Relaxed structures from a DFT study of SiClOC(CH3)(CHC(CH3)(O)) adsorbed on Si-terminated NiSi2(111)

They can include metastable forms and reference structures, such as a clean host or a free molecule. Learned potentials proposed many of the starting structures, and made any amorphous part.

A slab (C5ClH7Ni36O2Si73), relaxed in rev-vdW-DF2 with the first 54 atoms held:
124
Lattice="11.5344 0 0 -5.7672 9.9891 0 0 0 27.5" pbc="T T F"
Si 0 2.22 6
Si 3.845 2.22 6
Si 7.69 2.22 6
Si -1.922 5.55 6
Si 1.922 5.55 6
Si 5.767 5.55 6
Si -3.845 8.879 6
Si 0 8.879 6
Si 3.845 8.879 6
Ni 1.922 1.11 6.785
Ni 5.767 1.11 6.785
Ni 9.612 1.11 6.785
Ni 0 4.44 6.785
Ni 3.845 4.44 6.785
Ni 7.69 4.44 6.785
Ni -1.922 7.769 6.785
Ni 1.922 7.769 6.785
Ni 5.767 7.769 6.785
Si 0 0 7.57
Si 3.845 0 7.57
Si 7.69 0 7.57
Si -1.922 3.33 7.57
Si 1.922 3.33 7.57
Si 5.767 3.33 7.57
Si -3.845 6.659 7.57
Si 0 6.659 7.57
Si 3.845 6.659 7.57
Si 1.922 1.11 9.139
Si 5.767 1.11 9.139
Si 9.612 1.11 9.139
Si 0 4.44 9.139
Si 3.845 4.44 9.139
Si 7.69 4.44 9.139
Si -1.922 7.769 9.139
Si 1.922 7.769 9.139
Si 5.767 7.769 9.139
Ni 0 0 9.924
Ni 3.845 0 9.924
Ni 7.69 0 9.924
Ni -1.922 3.33 9.924
Ni 1.922 3.33 9.924
Ni 5.767 3.33 9.924
Ni -3.845 6.659 9.924
Ni 0 6.659 9.924
Ni 3.845 6.659 9.924
Si 0 2.22 10.709
Si 3.845 2.22 10.709
Si 7.69 2.22 10.709
Si -1.922 5.55 10.709
Si 1.922 5.55 10.709
Si 5.767 5.55 10.709
Si -3.845 8.879 10.709
Si 0 8.879 10.709
Si 3.845 8.879 10.709
Si -1.887 3.318 12.28
Si 1.955 3.309 12.275
Si 5.8 3.319 12.269
Si -3.809 6.644 12.274
Si 0.031 6.639 12.279
Si 3.871 6.629 12.274
Si -5.735 9.973 12.288
Si -1.89 9.969 12.272
Si 1.955 9.969 12.275
Ni 3.884 2.202 13.046
Ni 7.716 2.213 13.045
Ni 3.878 8.835 13.037
Ni 0.032 8.861 13.047
Ni 0.042 2.217 13.085
Ni -1.888 5.531 13.071
Ni 1.948 5.514 13.079
Ni 5.807 5.54 13.062
Ni -3.811 8.856 13.059
Si 1.962 1.086 13.839
Si 5.811 1.085 13.844
Si 9.64 1.077 13.777
Si 3.892 4.42 13.839
Si 1.954 7.743 13.85
Si 0.024 4.427 13.89
Si 7.722 4.421 13.86
Si -1.884 7.751 13.864
Si 5.803 7.757 13.88
Si 3.947 2.16 15.41
Si 7.729 2.191 15.444
Si 5.826 5.536 15.445
Si 3.885 8.828 15.44
Si 0.061 8.858 15.423
Si 0.059 2.2 15.498
Si -1.886 5.526 15.468
Si 1.969 5.482 15.463
Si -3.78 8.845 15.464
Ni 9.64 1.058 16.013
Ni 1.995 1.07 16.123
Ni 3.92 4.394 16.134
Ni 1.961 7.706 16.149
Ni 5.832 1.064 16.163
Ni 0.005 4.426 16.239
Ni 7.74 4.413 16.162
Ni -1.858 7.742 16.172
Ni 5.824 7.77 16.195
Si 5.825 3.291 16.889
Si -3.803 6.636 16.909
Si 3.905 6.623 16.891
Si 0.034 6.657 16.926
Si -1.873 9.967 16.911
Si 2.001 9.952 16.888
Si 0.033 0.052 16.961
Si 2.088 3.215 16.951
Si 9.628 3.209 16.984
Si 0.647 4.268 18.434
O -0.112 0.498 18.592
C -1.736 3.035 18.991
H 4.016 8.425 19.194
C 10.259 0.523 19.327
H -2.499 5.056 19.299
O -0.393 3.42 19.379
H 7.799 3.782 19.431
C 9.521 1.645 19.475
C 8.847 4.03 19.653
Cl 1.659 5.526 19.748
C 4.149 9.206 19.964
H 8.618 1.539 20.082
H 4.976 8.873 20.611
H 3.23 9.274 20.559
H 9.003 4.002 20.743

A slab (C5ClH7Ni36O2Si73), relaxed in rev-vdW-DF2 with the first 54 atoms held:
124
Lattice="11.5344 0 0 -5.7672 9.9891 0 0 0 27.5" pbc="T T F"
Si 0 2.22 6
Si 3.845 2.22 6
Si 7.69 2.22 6
Si -1.922 5.55 6
Si 1.922 5.55 6
Si 5.767 5.55 6
Si -3.845 8.879 6
Si 0 8.879 6
Si 3.845 8.879 6
Ni 1.922 1.11 6.785
Ni 5.767 1.11 6.785
Ni 9.612 1.11 6.785
Ni 0 4.44 6.785
Ni 3.845 4.44 6.785
Ni 7.69 4.44 6.785
Ni -1.922 7.769 6.785
Ni 1.922 7.769 6.785
Ni 5.767 7.769 6.785
Si 0 0 7.57
Si 3.845 0 7.57
Si 7.69 0 7.57
Si -1.922 3.33 7.57
Si 1.922 3.33 7.57
Si 5.767 3.33 7.57
Si -3.845 6.659 7.57
Si 0 6.659 7.57
Si 3.845 6.659 7.57
Si 1.922 1.11 9.139
Si 5.767 1.11 9.139
Si 9.612 1.11 9.139
Si 0 4.44 9.139
Si 3.845 4.44 9.139
Si 7.69 4.44 9.139
Si -1.922 7.769 9.139
Si 1.922 7.769 9.139
Si 5.767 7.769 9.139
Ni 0 0 9.924
Ni 3.845 0 9.924
Ni 7.69 0 9.924
Ni -1.922 3.33 9.924
Ni 1.922 3.33 9.924
Ni 5.767 3.33 9.924
Ni -3.845 6.659 9.924
Ni 0 6.659 9.924
Ni 3.845 6.659 9.924
Si 0 2.22 10.709
Si 3.845 2.22 10.709
Si 7.69 2.22 10.709
Si -1.922 5.55 10.709
Si 1.922 5.55 10.709
Si 5.767 5.55 10.709
Si -3.845 8.879 10.709
Si 0 8.879 10.709
Si 3.845 8.879 10.709
Si 1.945 3.31 12.281
Si 5.785 3.312 12.276
Si 9.619 3.293 12.279
Si -3.814 6.63 12.278
Si 0.03 6.634 12.281
Si 3.869 6.641 12.29
Si -5.737 9.977 12.276
Si -1.875 9.982 12.273
Si 1.953 9.981 12.274
Ni -1.9 5.502 13.041
Ni -3.796 8.869 13.038
Ni 0.051 8.87 13.039
Ni 0.016 2.195 13.053
Ni 3.876 2.202 13.061
Ni 7.681 2.197 13.09
Ni 1.951 5.526 13.051
Ni 5.802 5.522 13.06
Ni 3.877 8.878 13.057
Si 1.947 1.101 13.837
Si -1.866 7.738 13.762
Si 5.8 7.753 13.754
Si 5.769 1.074 13.932
Si 9.623 1.103 13.861
Si 0.031 4.408 13.858
Si 3.875 4.419 13.876
Si 7.715 4.413 13.888
Si 1.961 7.748 13.854
Si -1.882 5.477 15.436
Si 1.946 5.508 15.449
Si -3.728 8.852 15.407
Si 0.08 8.851 15.447
Si 0.019 2.176 15.465
Si 3.867 2.206 15.471
Si 7.67 2.176 15.487
Si 5.809 5.527 15.48
Si 3.911 8.862 15.483
Ni -1.786 7.682 15.996
Ni 5.871 7.764 15.988
Ni 1.941 1.091 16.112
Ni 9.608 1.095 16.15
Ni 2.009 7.73 16.143
Ni 0.037 4.384 16.164
Ni 3.883 4.442 16.177
Ni 7.707 4.402 16.203
Ni 5.736 1.047 16.267
Si -1.892 3.3 16.904
Si 1.965 3.292 16.908
Si 5.77 3.298 16.941
Si 0.072 6.62 16.884
Si -3.762 6.689 16.892
Si 3.948 6.67 16.928
Si 1.955 9.932 16.939
Si 5.782 9.929 16.941
Si -2.044 9.82 17.053
O 4.346 6.953 18.547
Si -3.3 8.337 18.59
C 5.788 9.699 18.933
H 1.287 1.454 19.248
H -0.465 1.812 19.259
H 1.817 7.308 19.334
C 3.85 7.991 19.304
O -4.69 8.816 19.361
C 4.46 9.192 19.425
C 0.301 1.079 19.558
C 2.602 7.627 20.042
Cl -2.126 7.587 20.135
H 3.921 9.902 20.059
H 2.221 8.463 20.642
H 0.29 0.983 20.656
H 2.806 6.771 20.706

A slab (C5ClH7Ni36O2Si73), relaxed in rev-vdW-DF2 with the first 54 atoms held:
124
Lattice="11.5344 0 0 -5.7672 9.9891 0 0 0 27.5" pbc="T T F"
Si 0 2.22 6
Si 3.845 2.22 6
Si 7.69 2.22 6
Si -1.922 5.55 6
Si 1.922 5.55 6
Si 5.767 5.55 6
Si -3.845 8.879 6
Si 0 8.879 6
Si 3.845 8.879 6
Ni 1.922 1.11 6.785
Ni 5.767 1.11 6.785
Ni 9.612 1.11 6.785
Ni 0 4.44 6.785
Ni 3.845 4.44 6.785
Ni 7.69 4.44 6.785
Ni -1.922 7.769 6.785
Ni 1.922 7.769 6.785
Ni 5.767 7.769 6.785
Si 0 0 7.57
Si 3.845 0 7.57
Si 7.69 0 7.57
Si -1.922 3.33 7.57
Si 1.922 3.33 7.57
Si 5.767 3.33 7.57
Si -3.845 6.659 7.57
Si 0 6.659 7.57
Si 3.845 6.659 7.57
Si 1.922 1.11 9.139
Si 5.767 1.11 9.139
Si 9.612 1.11 9.139
Si 0 4.44 9.139
Si 3.845 4.44 9.139
Si 7.69 4.44 9.139
Si -1.922 7.769 9.139
Si 1.922 7.769 9.139
Si 5.767 7.769 9.139
Ni 0 0 9.924
Ni 3.845 0 9.924
Ni 7.69 0 9.924
Ni -1.922 3.33 9.924
Ni 1.922 3.33 9.924
Ni 5.767 3.33 9.924
Ni -3.845 6.659 9.924
Ni 0 6.659 9.924
Ni 3.845 6.659 9.924
Si 0 2.22 10.709
Si 3.845 2.22 10.709
Si 7.69 2.22 10.709
Si -1.922 5.55 10.709
Si 1.922 5.55 10.709
Si 5.767 5.55 10.709
Si -3.845 8.879 10.709
Si 0 8.879 10.709
Si 3.845 8.879 10.709
Si -1.894 3.329 12.276
Si 1.955 3.313 12.271
Si 5.808 3.319 12.281
Si -3.811 6.648 12.28
Si 0.017 6.624 12.272
Si 3.883 6.637 12.285
Si -5.742 9.973 12.274
Si -1.893 9.964 12.276
Si 1.948 9.962 12.274
Ni 0.03 2.212 13.043
Ni 7.734 2.203 13.05
Ni 1.949 5.528 13.049
Ni 0.023 8.827 13.037
Ni -3.816 8.868 13.048
Ni 3.883 2.201 13.051
Ni -1.907 5.54 13.116
Ni 5.82 5.531 13.082
Ni 3.871 8.859 13.061
Si 1.952 1.101 13.832
Si 5.803 1.065 13.775
Si 9.655 1.092 13.846
Si 3.881 4.422 13.822
Si 0.026 4.428 13.87
Si 7.724 4.405 13.918
Si 1.946 7.74 13.855
Si -1.904 7.769 13.912
Si 5.803 7.755 13.854
Si 0.052 2.21 15.413
Si 3.898 2.175 15.449
Si 7.748 2.166 15.428
Si 1.97 5.51 15.431
Si 0.041 8.804 15.432
Si 3.886 8.842 15.448
Si -3.808 8.916 15.442
Si 5.851 5.536 15.49
Si -1.919 5.567 15.52
Ni 5.838 1.018 16.019
Ni 1.961 1.126 16.13
Ni 3.914 4.412 16.095
Ni 9.675 1.082 16.152
Ni 0.027 4.435 16.177
Ni 1.97 7.705 16.161
Ni -1.91 7.808 16.237
Ni 5.812 7.764 16.15
Ni 7.734 4.345 16.272
Si 5.769 3.178 16.889
Si -1.849 3.266 16.896
Si 1.99 3.329 16.879
Si 3.898 6.609 16.901
Si 0.017 6.669 16.941
Si 1.952 9.939 16.853
Si -5.707 9.975 16.894
Si 3.904 0.077 17.034
Si -3.839 6.778 17.047
Si 7.576 4.958 18.478
O 4.05 0.531 18.663
C 5.738 3.054 18.854
H 7.724 2.129 18.988
O 6.198 4.398 19.24
H 6.36 1.015 19.286
H 1.542 1.162 19.336
C 3.625 1.676 19.316
C 6.721 2.039 19.437
C 4.354 2.818 19.376
H 3.913 3.653 19.924
Cl -2.425 4.943 19.89
C 2.331 1.483 20.037
H 6.811 2.231 20.518
H 2.008 2.401 20.545
H 2.444 0.68 20.783

A slab (C5ClH7Ni36O2Si73), relaxed in rev-vdW-DF2 with the first 54 atoms held:
124
Lattice="11.5344 0 0 -5.7672 9.9891 0 0 0 27.5" pbc="T T F"
Si 0 2.22 6
Si 3.845 2.22 6
Si 7.69 2.22 6
Si -1.922 5.55 6
Si 1.922 5.55 6
Si 5.767 5.55 6
Si -3.845 8.879 6
Si 0 8.879 6
Si 3.845 8.879 6
Ni 1.922 1.11 6.785
Ni 5.767 1.11 6.785
Ni 9.612 1.11 6.785
Ni 0 4.44 6.785
Ni 3.845 4.44 6.785
Ni 7.69 4.44 6.785
Ni -1.922 7.769 6.785
Ni 1.922 7.769 6.785
Ni 5.767 7.769 6.785
Si 0 0 7.57
Si 3.845 0 7.57
Si 7.69 0 7.57
Si -1.922 3.33 7.57
Si 1.922 3.33 7.57
Si 5.767 3.33 7.57
Si -3.845 6.659 7.57
Si 0 6.659 7.57
Si 3.845 6.659 7.57
Si 1.922 1.11 9.139
Si 5.767 1.11 9.139
Si 9.612 1.11 9.139
Si 0 4.44 9.139
Si 3.845 4.44 9.139
Si 7.69 4.44 9.139
Si -1.922 7.769 9.139
Si 1.922 7.769 9.139
Si 5.767 7.769 9.139
Ni 0 0 9.924
Ni 3.845 0 9.924
Ni 7.69 0 9.924
Ni -1.922 3.33 9.924
Ni 1.922 3.33 9.924
Ni 5.767 3.33 9.924
Ni -3.845 6.659 9.924
Ni 0 6.659 9.924
Ni 3.845 6.659 9.924
Si 0 2.22 10.709
Si 3.845 2.22 10.709
Si 7.69 2.22 10.709
Si -1.922 5.55 10.709
Si 1.922 5.55 10.709
Si 5.767 5.55 10.709
Si -3.845 8.879 10.709
Si 0 8.879 10.709
Si 3.845 8.879 10.709
Si -1.892 3.309 12.273
Si 1.955 3.309 12.277
Si 5.801 3.306 12.286
Si -3.816 6.633 12.275
Si 0.034 6.637 12.269
Si 3.878 6.641 12.284
Si -5.74 9.975 12.277
Si -1.893 9.962 12.268
Si 1.954 9.971 12.278
Ni 3.88 2.183 13.039
Ni -1.889 5.528 13.045
Ni 0.031 8.857 13.048
Ni 0.03 2.205 13.054
Ni 7.724 2.197 13.072
Ni 1.958 5.529 13.055
Ni 5.804 5.524 13.08
Ni -3.812 8.851 13.051
Ni 3.876 8.865 13.07
Si 1.957 1.086 13.831
Si 3.877 4.398 13.831
Si -1.886 7.743 13.841
Si 1.95 7.744 13.849
Si 5.798 7.744 13.806
Si 5.802 1.084 13.858
Si 9.651 1.093 13.872
Si 0.037 4.423 13.855
Si 7.729 4.414 13.86
Si 0.051 2.217 15.433
Si 3.88 2.156 15.44
Si -1.846 5.503 15.421
Si -3.807 8.827 15.422
Si 0.043 8.833 15.427
Si 7.749 2.179 15.479
Si 1.98 5.507 15.462
Si 5.822 5.482 15.518
Si 3.891 8.871 15.472
Ni 1.951 1.053 16.119
Ni 3.893 4.362 16.094
Ni 7.762 4.407 16.148
Ni -1.883 7.723 16.138
Ni 1.964 7.743 16.14
Ni 5.789 7.71 16.092
Ni 5.816 1.051 16.151
Ni 9.674 1.091 16.186
Ni 0.059 4.415 16.165
Si -1.866 3.309 16.918
Si 1.972 3.263 16.897
Si 0.04 6.639 16.882
Si 3.879 6.632 16.937
Si -1.882 9.956 16.888
Si 1.97 9.952 16.918
Si 5.832 3.232 16.976
Si -3.801 6.611 16.953
Si -5.728 9.986 16.962
Si 6.338 8.099 18.386
O 5.939 3.259 18.676
H 3.81 4.46 18.663
C 4.589 5.131 19.036
C 4.176 6.55 18.975
C 5.788 4.527 19.234
H 7.888 4.958 19.436
H 2.087 6.174 19.423
O 5.181 7.467 19.392
H 2.549 7.896 19.479
C 2.886 6.875 19.709
Cl -3.788 8.832 19.744
C 6.964 4.96 20.037
H 6.81 5.944 20.492
H 7.11 4.22 20.842
H 3.058 6.788 20.794

A slab (C5ClH7Ni36O2Si73), relaxed in rev-vdW-DF2 with the first 54 atoms held:
124
Lattice="11.5344 0 0 -5.7672 9.9891 0 0 0 27.5" pbc="T T F"
Si 0 2.22 6
Si 3.845 2.22 6
Si 7.69 2.22 6
Si -1.922 5.55 6
Si 1.922 5.55 6
Si 5.767 5.55 6
Si -3.845 8.879 6
Si 0 8.879 6
Si 3.845 8.879 6
Ni 1.922 1.11 6.785
Ni 5.767 1.11 6.785
Ni 9.612 1.11 6.785
Ni 0 4.44 6.785
Ni 3.845 4.44 6.785
Ni 7.69 4.44 6.785
Ni -1.922 7.769 6.785
Ni 1.922 7.769 6.785
Ni 5.767 7.769 6.785
Si 0 0 7.57
Si 3.845 0 7.57
Si 7.69 0 7.57
Si -1.922 3.33 7.57
Si 1.922 3.33 7.57
Si 5.767 3.33 7.57
Si -3.845 6.659 7.57
Si 0 6.659 7.57
Si 3.845 6.659 7.57
Si 1.922 1.11 9.139
Si 5.767 1.11 9.139
Si 9.612 1.11 9.139
Si 0 4.44 9.139
Si 3.845 4.44 9.139
Si 7.69 4.44 9.139
Si -1.922 7.769 9.139
Si 1.922 7.769 9.139
Si 5.767 7.769 9.139
Ni 0 0 9.924
Ni 3.845 0 9.924
Ni 7.69 0 9.924
Ni -1.922 3.33 9.924
Ni 1.922 3.33 9.924
Ni 5.767 3.33 9.924
Ni -3.845 6.659 9.924
Ni 0 6.659 9.924
Ni 3.845 6.659 9.924
Si 0 2.22 10.709
Si 3.845 2.22 10.709
Si 7.69 2.22 10.709
Si -1.922 5.55 10.709
Si 1.922 5.55 10.709
Si 5.767 5.55 10.709
Si -3.845 8.879 10.709
Si 0 8.879 10.709
Si 3.845 8.879 10.709
Si -1.889 3.32 12.281
Si 1.95 3.31 12.273
Si 5.795 3.315 12.268
Si -3.802 6.631 12.287
Si 0.034 6.642 12.283
Si 3.879 6.623 12.274
Si -5.736 9.966 12.275
Si -1.893 9.969 12.27
Si 1.955 9.971 12.273
Ni 3.871 2.199 13.047
Ni 7.715 2.211 13.043
Ni 3.88 8.837 13.033
Ni 0.033 8.871 13.047
Ni 0.034 2.199 13.065
Ni -1.871 5.526 13.095
Ni 1.955 5.519 13.069
Ni 5.81 5.523 13.071
Ni -3.816 8.86 13.055
Si 5.796 1.107 13.847
Si 9.636 1.072 13.777
Si 1.956 7.746 13.829
Si -1.887 7.755 13.846
Si 1.956 1.085 13.851
Si 0.046 4.408 13.885
Si 3.883 4.414 13.865
Si 7.737 4.413 13.883
Si 5.802 7.744 13.858
Si 3.896 2.188 15.421
Si 7.725 2.192 15.444
Si 3.882 8.817 15.426
Si 0.055 8.915 15.414
Si 0.039 2.171 15.464
Si -1.827 5.521 15.513
Si 1.984 5.517 15.453
Si 5.85 5.506 15.46
Si -3.79 8.837 15.455
Ni 9.622 1.043 16.019
Ni 1.963 1.076 16.147
Ni 1.957 7.741 16.116
Ni -1.87 7.769 16.137
Ni 5.802 1.109 16.165
Ni 0.099 4.362 16.214
Ni 3.909 4.402 16.172
Ni 7.797 4.395 16.191
Ni 5.821 7.727 16.154
Si 1.998 3.254 16.943
Si 5.84 3.314 16.89
Si -3.782 6.631 16.933
Si 3.882 6.652 16.912
Si 0.031 6.782 16.93
Si -1.881 9.97 16.902
Si 1.982 9.96 16.897
Si 5.77 9.959 16.887
Si -1.824 3.171 16.99
Si 0.183 5.055 18.416
O 11.207 0.145 18.523
C -1.525 3.127 18.965
O -1.165 4.532 19.231
C 0.137 1.092 19.398
H 7.919 3.556 19.369
H 8.369 1.823 19.484
C -0.379 2.329 19.547
H 2.121 0.321 19.56
C 8.701 2.852 19.693
Cl 1.756 5.276 19.766
C 1.278 0.585 20.223
H 0.097 2.894 20.355
H -4.786 9.653 20.749
H 8.85 2.958 20.779
H 1.62 1.328 20.953
